Relaxed crystal structures

Mg16Cd7GeTe8Se16 (Pm), relaxed in HSEsol:
{"group": "Pm", "cell": {"a": 10.233, "b": 13.116, "c": 10.252, "beta": 94.15}, "sites": [["Mg", "2c", 0, 0.173, 0], ["Mg", "2c", 0.0926, 0.1769, 0.4042], ["Mg", "2c", 0.2532, 0.3211, 0.744], ["Mg", "2c", 0.3372, 0.3252, 0.1497], ["Mg", "2c", 0.4988, 0.1777, 0.4943], ["Mg", "2c", 0.5924, 0.1773, 0.903], ["Mg", "2c", 0.7458, 0.3204, 0.25], ["Mg", "2c", 0.8473, 0.3188, 0.655], ["Cd", "1a", 0.2495, 0, 0.7216], ["Cd", "1a", 0.3185, 0, 0.155], ["Cd", "1a", 0.7508, 0, 0.2202], ["Cd", "1a", 0.8148, 0, 0.6542], ["Cd", "1b", 0.0651, 0.5, 0.3998], ["Cd", "1b", 0.5058, 0.5, 0.4774], ["Cd", "1b", 0.572, 0.5, 0.9086], ["Ge", "1b", 0.9835, 0.5, 0.9494], ["Te", "1a", 0.0186, 0, 0.8506], ["Te", "1a", 0.4475, 0, 0.924], ["Te", "1a", 0.5216, 0, 0.3515], ["Te", "1a", 0.9471, 0, 0.4246], ["Te", "1b", 0.1782, 0.5, 0.1572], ["Te", "1b", 0.2689, 0.5, 0.5984], ["Te", "1b", 0.7067, 0.5, 0.6798], ["Te", "1b", 0.7689, 0.5, 0.112], ["Se", "2c", 0.0302, 0.3153, 0.8381], ["Se", "2c", 0.187, 0.1717, 0.1796], ["Se", "2c", 0.2751, 0.1706, 0.5886], ["Se", "2c", 0.4375, 0.329, 0.9275], ["Se", "2c", 0.5181, 0.3299, 0.3391], ["Se", "2c", 0.6843, 0.1725, 0.6768], ["Se", "2c", 0.7729, 0.1724, 0.0905], ["Se", "2c", 0.9357, 0.3274, 0.4277]]}

PbMg16Cd7Te8Se16 (Pm), relaxed in HSEsol:
{"group": "Pm", "cell": {"a": 10.259, "b": 13.161, "c": 10.289, "beta": 94.09}, "sites": [["Pb", "1a", 0, 0, 0], ["Mg", "2c", 0.0203, 0.3281, 0.0552], ["Mg", "2c", 0.1125, 0.3236, 0.4589], ["Mg", "2c", 0.2753, 0.182, 0.7975], ["Mg", "2c", 0.3615, 0.1763, 0.2087], ["Mg", "2c", 0.5189, 0.3255, 0.5502], ["Mg", "2c", 0.6124, 0.3233, 0.9589], ["Mg", "2c", 0.7646, 0.1813, 0.3071], ["Mg", "2c", 0.8637, 0.1834, 0.7047], ["Cd", "1a", 0.0882, 0, 0.4592], ["Cd", "1a", 0.5245, 0, 0.533], ["Cd", "1a", 0.5858, 0, 0.9627], ["Cd", "1b", 0.2688, 0.5, 0.7777], ["Cd", "1b", 0.3372, 0.5, 0.2093], ["Cd", "1b", 0.7719, 0.5, 0.2747], ["Cd", "1b", 0.8363, 0.5, 0.7105], ["Te", "1a", 0.2117, 0, 0.2247], ["Te", "1a", 0.2902, 0, 0.6589], ["Te", "1a", 0.7268, 0, 0.7366], ["Te", "1a", 0.7712, 0, 0.1747], ["Te", "1b", 0.0386, 0.5, 0.9067], ["Te", "1b", 0.4669, 0.5, 0.9792], ["Te", "1b", 0.5418, 0.5, 0.4035], ["Te", "1b", 0.9664, 0.5, 0.4797], ["Se", "2c", 0.0497, 0.196, 0.8812], ["Se", "2c", 0.207, 0.3281, 0.2345], ["Se", "2c", 0.2953, 0.3316, 0.6419], ["Se", "2c", 0.4562, 0.1728, 0.9832], ["Se", "2c", 0.5393, 0.172, 0.3998], ["Se", "2c", 0.7028, 0.3293, 0.7324], ["Se", "2c", 0.7932, 0.3274, 0.1456], ["Se", "2c", 0.9567, 0.1723, 0.4807]]}

BaMg15Cd8Te8Se16 (P1), relaxed in HSEsol:
{"group": "P1", "cell": {"a": 10.306, "b": 12.972, "c": 10.425, "alpha": 89.82, "beta": 93.46, "gamma": 88.59}, "sites": [["Ba", "1a", 0.2777, 0.7469, 0.6789], ["Mg", "1a", 0.6946, 0.8286, 0.8364], ["Mg", "1a", 0.0724, 0.8237, 0.9405], ["Mg", "1a", 0.9063, 0.6738, 0.5649], ["Mg", "1a", 0.0828, 0.1755, 0.9202], ["Mg", "1a", 0.4207, 0.3218, 0.0754], ["Mg", "1a", 0.8217, 0.3217, 0.1717], ["Mg", "1a", 0.6748, 0.1839, 0.8257], ["Mg", "1a", 0.8251, 0.6775, 0.1755], ["Mg", "1a", 0.1629, 0.822, 0.3132], ["Mg", "1a", 0.5843, 0.8346, 0.4171], ["Mg", "1a", 0.4281, 0.6759, 0.0939], ["Mg", "1a", 0.5789, 0.1831, 0.4194], ["Mg", "1a", 0.9217, 0.323, 0.578], ["Mg", "1a", 0.327, 0.3401, 0.6711], ["Mg", "1a", 0.1754, 0.1736, 0.3322], ["Cd", "1a", 0.9278, 0.0003, 0.6047], ["Cd", "1a", 0.8491, 0.0165, 0.1702], ["Cd", "1a", 0.6626, 0.5051, 0.8498], ["Cd", "1a", 0.5923, 0.4987, 0.4334], ["Cd", "1a", 0.4221, -0.0003, 0.1012], ["Cd", "1a", 0.3733, 0.02, 0.6707], ["Cd", "1a", 0.1634, 0.4895, 0.3381], ["Cd", "1a", 0.0942, 0.4957, 0.9218], ["Te", "1a", 0.7351, 0.0078, 0.4031], ["Te", "1a", 0.1644, -0.0072, 0.4821], ["Te", "1a", 0.462, 0.5205, 0.6576], ["Te", "1a", 0.8975, 0.5013, 0.7233], ["Te", "1a", 0.2321, -0.0071, 0.8953], ["Te", "1a", 0.6539, 0.0081, 0.9749], ["Te", "1a", 0.9631, 0.4948, 0.1468], ["Te", "1a", 0.4034, 0.4941, 0.2295], ["Se", "1a", 0.1151, 0.6663, 0.4479], ["Se", "1a", 0.5309, 0.8601, 0.6484], ["Se", "1a", 0.9193, 0.8232, 0.7339], ["Se", "1a", 0.7209, 0.6708, 0.3928], ["Se", "1a", 0.9025, 0.1721, 0.7377], ["Se", "1a", 0.237, 0.3257, 0.8958], ["Se", "1a", 0.6464, 0.3313, 0.9846], ["Se", "1a", 0.4923, 0.1915, 0.6453], ["Se", "1a", 0.6482, 0.6777, 0.9874], ["Se", "1a", 0.969, 0.8365, 0.1507], ["Se", "1a", 0.3976, 0.8323, 0.2416], ["Se", "1a", 0.223, 0.6669, 0.9468], ["Se", "1a", 0.3992, 0.1713, 0.2355], ["Se", "1a", 0.7374, 0.33, 0.3993], ["Se", "1a", 0.1481, 0.3251, 0.4872], ["Se", "1a", 0.9956, 0.1765, 0.1473]]}

Mg15Cd9Te8Se16 (P1), no spin, relaxed in HSEsol:
{"group": "P1", "cell": {"a": 10.286, "b": 13.009, "c": 10.287, "alpha": 90, "beta": 93.47, "gamma": 89.97}, "sites": [["Cd", "1a", 0.2777, 0.7469, 0.6789], ["Mg", "1a", 0.6206, 0.8945, 0.8374], ["Mg", "1a", 0.0258, 0.8946, 0.9296], ["Mg", "1a", 0.8684, 0.749, 0.5863], ["Mg", "1a", 0.0259, 0.2489, 0.9297], ["Mg", "1a", 0.3693, 0.3939, 0.0863], ["Mg", "1a", 0.7757, 0.3932, 0.1798], ["Mg", "1a", 0.6192, 0.249, 0.8361], ["Mg", "1a", 0.7764, 0.7492, 0.18], ["Mg", "1a", 0.1193, 0.8947, 0.3353], ["Mg", "1a", 0.5264, 0.8946, 0.4291], ["Mg", "1a", 0.3702, 0.7489, 0.0875], ["Mg", "1a", 0.5257, 0.249, 0.4297], ["Mg", "1a", 0.8692, 0.3938, 0.5863], ["Mg", "1a", 0.2749, 0.3936, 0.6797], ["Mg", "1a", 0.1195, 0.2487, 0.3365], ["Cd", "1a", 0.8683, 0.0716, 0.6119], ["Cd", "1a", 0.8018, 0.072, 0.1787], ["Cd", "1a", 0.62, 0.5714, 0.8636], ["Cd", "1a", 0.5522, 0.5712, 0.4275], ["Cd", "1a", 0.3683, 0.0716, 0.1119], ["Cd", "1a", 0.3014, 0.0723, 0.6787], ["Cd", "1a", 0.1173, 0.5706, 0.3605], ["Cd", "1a", 0.0512, 0.5709, 0.9291], ["Te", "1a", 0.6734, 0.0719, 0.4102], ["Te", "1a", 0.1, 0.0714, 0.4835], ["Te", "1a", 0.4262, 0.5687, 0.6605], ["Te", "1a", 0.8505, 0.5714, 0.7332], ["Te", "1a", 0.1731, 0.0716, 0.9103], ["Te", "1a", 0.6001, 0.072, 0.9838], ["Te", "1a", 0.9215, 0.5708, 0.1599], ["Te", "1a", 0.3498, 0.5711, 0.2335], ["Se", "1a", 0.0925, 0.7434, 0.4908], ["Se", "1a", 0.4379, 0.9024, 0.6562], ["Se", "1a", 0.8464, 0.8993, 0.7448], ["Se", "1a", 0.684, 0.7439, 0.406], ["Se", "1a", 0.8458, 0.2438, 0.745], ["Se", "1a", 0.1844, 0.3989, 0.9064], ["Se", "1a", 0.5958, 0.3988, 0.9952], ["Se", "1a", 0.4345, 0.2443, 0.6562], ["Se", "1a", 0.5962, 0.744, 0.9952], ["Se", "1a", 0.9342, 0.8996, 0.1559], ["Se", "1a", 0.3462, 0.8995, 0.2451], ["Se", "1a", 0.1831, 0.7434, 0.9107], ["Se", "1a", 0.3458, 0.2439, 0.245], ["Se", "1a", 0.6847, 0.3987, 0.4062], ["Se", "1a", 0.0956, 0.399, 0.4948], ["Se", "1a", 0.9351, 0.2438, 0.1562]]}

CaMg15Cd8Te8Se16 (P1), relaxed in HSEsol:
{"group": "P1", "cell": {"a": 10.314, "b": 13.038, "c": 10.33, "alpha": 90.01, "beta": 93.52, "gamma": 89.78}, "sites": [["Ca", "1a", 0.3234, 0.684, 0.6745], ["Mg", "1a", 0.6793, 0.826, 0.8322], ["Mg", "1a", 0.0758, 0.824, 0.9261], ["Mg", "1a", 0.9146, 0.6776, 0.5737], ["Mg", "1a", 0.0797, 0.1768, 0.9214], ["Mg", "1a", 0.4214, 0.322, 0.078], ["Mg", "1a", 0.8271, 0.3199, 0.172], ["Mg", "1a", 0.6719, 0.1786, 0.8278], ["Mg", "1a", 0.8266, 0.6777, 0.1717], ["Mg", "1a", 0.1673, 0.8245, 0.3225], ["Mg", "1a", 0.5816, 0.8279, 0.4194], ["Mg", "1a", 0.4239, 0.6774, 0.087], ["Mg", "1a", 0.578, 0.1783, 0.4218], ["Mg", "1a", 0.922, 0.3225, 0.5792], ["Mg", "1a", 0.3279, 0.3222, 0.6718], ["Mg", "1a", 0.1727, 0.1769, 0.3301], ["Cd", "1a", 0.9223, 0.0008, 0.6048], ["Cd", "1a", 0.8531, 0.005, 0.1705], ["Cd", "1a", 0.6742, 0.4994, 0.8565], ["Cd", "1a", 0.6044, 0.4971, 0.4199], ["Cd", "1a", 0.4201, 0.0006, 0.1038], ["Cd", "1a", 0.3567, 0.0035, 0.6705], ["Cd", "1a", 0.1666, 0.4969, 0.3488], ["Cd", "1a", 0.1006, 0.4972, 0.9238], ["Te", "1a", 0.7291, 0.0034, 0.4022], ["Te", "1a", 0.1539, -0.0008, 0.4767], ["Te", "1a", 0.4827, 0.4927, 0.653], ["Te", "1a", 0.9037, 0.5011, 0.7246], ["Te", "1a", 0.2265, -0.0012, 0.9012], ["Te", "1a", 0.6521, 0.0029, 0.9769], ["Te", "1a", 0.969, 0.4977, 0.1514], ["Te", "1a", 0.4017, 0.4977, 0.2273], ["Se", "1a", 0.1332, 0.6718, 0.4708], ["Se", "1a", 0.5032, 0.84, 0.6479], ["Se", "1a", 0.9027, 0.8274, 0.7357], ["Se", "1a", 0.7305, 0.6719, 0.3953], ["Se", "1a", 0.8989, 0.1727, 0.738], ["Se", "1a", 0.2369, 0.327, 0.898], ["Se", "1a", 0.648, 0.3272, 0.9878], ["Se", "1a", 0.488, 0.174, 0.6479], ["Se", "1a", 0.6466, 0.6734, 0.9859], ["Se", "1a", 0.9801, 0.8307, 0.1476], ["Se", "1a", 0.3976, 0.8303, 0.2397], ["Se", "1a", 0.2297, 0.671, 0.921], ["Se", "1a", 0.3981, 0.1725, 0.2372], ["Se", "1a", 0.7388, 0.3259, 0.3983], ["Se", "1a", 0.1479, 0.3273, 0.4874], ["Se", "1a", 0.9905, 0.1732, 0.1479]]}

Mg15HgCd8Te8Se16 (P1), relaxed in HSEsol:
{"group": "P1", "cell": {"a": 10.288, "b": 13.012, "c": 10.288, "alpha": 90, "beta": 93.46, "gamma": 89.97}, "sites": [["Hg", "1a", 0.3317, 0.6731, 0.6695], ["Mg", "1a", 0.673, 0.8231, 0.8294], ["Mg", "1a", 0.0782, 0.8233, 0.921], ["Mg", "1a", 0.9206, 0.6776, 0.5785], ["Mg", "1a", 0.0778, 0.1774, 0.9216], ["Mg", "1a", 0.4215, 0.3224, 0.0781], ["Mg", "1a", 0.8277, 0.3215, 0.1717], ["Mg", "1a", 0.6714, 0.1776, 0.8278], ["Mg", "1a", 0.8289, 0.6779, 0.172], ["Mg", "1a", 0.1719, 0.8234, 0.3268], ["Mg", "1a", 0.5784, 0.8231, 0.4209], ["Mg", "1a", 0.4227, 0.6774, 0.0791], ["Mg", "1a", 0.5776, 0.1775, 0.4217], ["Mg", "1a", 0.9213, 0.3223, 0.578], ["Mg", "1a", 0.3262, 0.322, 0.6717], ["Mg", "1a", 0.1717, 0.1772, 0.3283], ["Cd", "1a", 0.9205, 0.0001, 0.6035], ["Cd", "1a", 0.854, 0.0005, 0.1707], ["Cd", "1a", 0.6733, 0.5002, 0.8565], ["Cd", "1a", 0.6047, 0.4999, 0.4185], ["Cd", "1a", 0.4207, 0.0003, 0.1037], ["Cd", "1a", 0.3533, 0.001, 0.6706], ["Cd", "1a", 0.1692, 0.499, 0.3518], ["Cd", "1a", 0.1034, 0.4995, 0.9209], ["Te", "1a", 0.7253, 0.0005, 0.4021], ["Te", "1a", 0.1523, -0.0001, 0.4752], ["Te", "1a", 0.4798, 0.496, 0.6525], ["Te", "1a", 0.9029, 0.4999, 0.7249], ["Te", "1a", 0.2253, 0.0004, 0.9023], ["Te", "1a", 0.6525, 0.0007, 0.9755], ["Te", "1a", 0.9732, 0.4992, 0.1515], ["Te", "1a", 0.4019, 0.4997, 0.2252], ["Se", "1a", 0.144, 0.6718, 0.4815], ["Se", "1a", 0.4906, 0.8318, 0.6481], ["Se", "1a", 0.8987, 0.8279, 0.7366], ["Se", "1a", 0.7363, 0.6725, 0.398], ["Se", "1a", 0.898, 0.1723, 0.7367], ["Se", "1a", 0.2364, 0.3275, 0.8984], ["Se", "1a", 0.6481, 0.3273, 0.987], ["Se", "1a", 0.4864, 0.1732, 0.6481], ["Se", "1a", 0.6488, 0.6727, 0.9872], ["Se", "1a", 0.9867, 0.8283, 0.1475], ["Se", "1a", 0.3987, 0.8281, 0.2366], ["Se", "1a", 0.235, 0.6719, 0.9031], ["Se", "1a", 0.398, 0.1725, 0.2367], ["Se", "1a", 0.7367, 0.3271, 0.3981], ["Se", "1a", 0.1476, 0.3276, 0.4863], ["Se", "1a", 0.9873, 0.1723, 0.1482]]}

Mg15Cd8ZnTe8Se16 (P1), relaxed in HSEsol:
{"group": "P1", "cell": {"a": 10.253, "b": 12.977, "c": 10.251, "alpha": 89.99, "beta": 93.45, "gamma": 90.06}, "sites": [["Zn", "1a", 0.3302, 0.6754, 0.6706], ["Mg", "1a", 0.6688, 0.8209, 0.8265], ["Mg", "1a", 0.0797, 0.8217, 0.9196], ["Mg", "1a", 0.9254, 0.6774, 0.5802], ["Mg", "1a", 0.0774, 0.1779, 0.9217], ["Mg", "1a", 0.4218, 0.3227, 0.0781], ["Mg", "1a", 0.8282, 0.3239, 0.1715], ["Mg", "1a", 0.6714, 0.1772, 0.828], ["Mg", "1a", 0.8294, 0.6776, 0.1719], ["Mg", "1a", 0.174, 0.8213, 0.3306], ["Mg", "1a", 0.5766, 0.8199, 0.4227], ["Mg", "1a", 0.421, 0.6775, 0.0742], ["Mg", "1a", 0.5781, 0.1774, 0.4217], ["Mg", "1a", 0.9214, 0.3225, 0.5774], ["Mg", "1a", 0.328, 0.3237, 0.6715], ["Mg", "1a", 0.1712, 0.1777, 0.3272], ["Cd", "1a", 0.9199, -0.0005, 0.6035], ["Cd", "1a", 0.8544, -0.0019, 0.1705], ["Cd", "1a", 0.6684, 0.5009, 0.8528], ["Cd", "1a", 0.6033, 0.502, 0.4214], ["Cd", "1a", 0.4209, -0.0003, 0.104], ["Cd", "1a", 0.3532, -0.0017, 0.6704], ["Cd", "1a", 0.1722, 0.5014, 0.356], ["Cd", "1a", 0.1057, 0.5015, 0.9187], ["Te", "1a", 0.7232, -0.0014, 0.4023], ["Te", "1a", 0.1517, 0.0001, 0.4743], ["Te", "1a", 0.4705, 0.5055, 0.6524], ["Te", "1a", 0.9014, 0.4995, 0.7253], ["Te", "1a", 0.2247, 0.0005, 0.9025], ["Te", "1a", 0.6525, -0.0011, 0.9741], ["Te", "1a", 0.9778, 0.501, 0.1522], ["Te", "1a", 0.4026, 0.501, 0.2241], ["Se", "1a", 0.1555, 0.6723, 0.4939], ["Se", "1a", 0.4802, 0.822, 0.6485], ["Se", "1a", 0.8968, 0.8276, 0.7373], ["Se", "1a", 0.7399, 0.6727, 0.3996], ["Se", "1a", 0.8979, 0.1722, 0.736], ["Se", "1a", 0.2367, 0.3279, 0.8982], ["Se", "1a", 0.6482, 0.3281, 0.9859], ["Se", "1a", 0.4858, 0.1723, 0.6482], ["Se", "1a", 0.6492, 0.6723, 0.9876], ["Se", "1a", 0.99, 0.8265, 0.1484], ["Se", "1a", 0.3987, 0.8264, 0.2355], ["Se", "1a", 0.2403, 0.6727, 0.8883], ["Se", "1a", 0.3982, 0.1723, 0.2365], ["Se", "1a", 0.7354, 0.3289, 0.3982], ["Se", "1a", 0.1482, 0.3278, 0.4863], ["Se", "1a", 0.9851, 0.1723, 0.1483]]}

Mg16Cd7SnTe8Se16 (Pm), relaxed in HSEsol:
{"group": "Pm", "cell": {"a": 10.249, "b": 13.164, "c": 10.271, "beta": 94.23}, "sites": [["Mg", "2c", 0, 0.1715, 0], ["Mg", "2c", 0.0923, 0.1765, 0.403], ["Mg", "2c", 0.2553, 0.3189, 0.7411], ["Mg", "2c", 0.3386, 0.3249, 0.1502], ["Mg", "2c", 0.4984, 0.1756, 0.4935], ["Mg", "2c", 0.5922, 0.1769, 0.9023], ["Mg", "2c", 0.7437, 0.3187, 0.2511], ["Mg", "2c", 0.8456, 0.3167, 0.6505], ["Cd", "1a", 0.2482, 0, 0.7216], ["Cd", "1a", 0.3178, 0, 0.1534], ["Cd", "1a", 0.7513, 0, 0.2187], ["Cd", "1a", 0.8152, 0, 0.6537], ["Cd", "1b", 0.0665, 0.5, 0.3993], ["Cd", "1b", 0.505, 0.5, 0.4772], ["Cd", "1b", 0.5685, 0.5, 0.9075], ["Sn", "1b", 0.9747, 0.5, 0.9386], ["Te", "1a", 0.018, 0, 0.8506], ["Te", "1a", 0.4472, 0, 0.9231], ["Te", "1a", 0.522, 0, 0.3487], ["Te", "1a", 0.9467, 0, 0.4238], ["Te", "1b", 0.1832, 0.5, 0.1598], ["Te", "1b", 0.2689, 0.5, 0.5999], ["Te", "1b", 0.7078, 0.5, 0.6804], ["Te", "1b", 0.7562, 0.5, 0.1188], ["Se", "2c", 0.0313, 0.3055, 0.8289], ["Se", "2c", 0.1874, 0.1717, 0.1789], ["Se", "2c", 0.2753, 0.1688, 0.5865], ["Se", "2c", 0.437, 0.328, 0.9267], ["Se", "2c", 0.5173, 0.3288, 0.3417], ["Se", "2c", 0.6832, 0.1714, 0.6759], ["Se", "2c", 0.7727, 0.1725, 0.0898], ["Se", "2c", 0.9363, 0.3275, 0.4251]]}
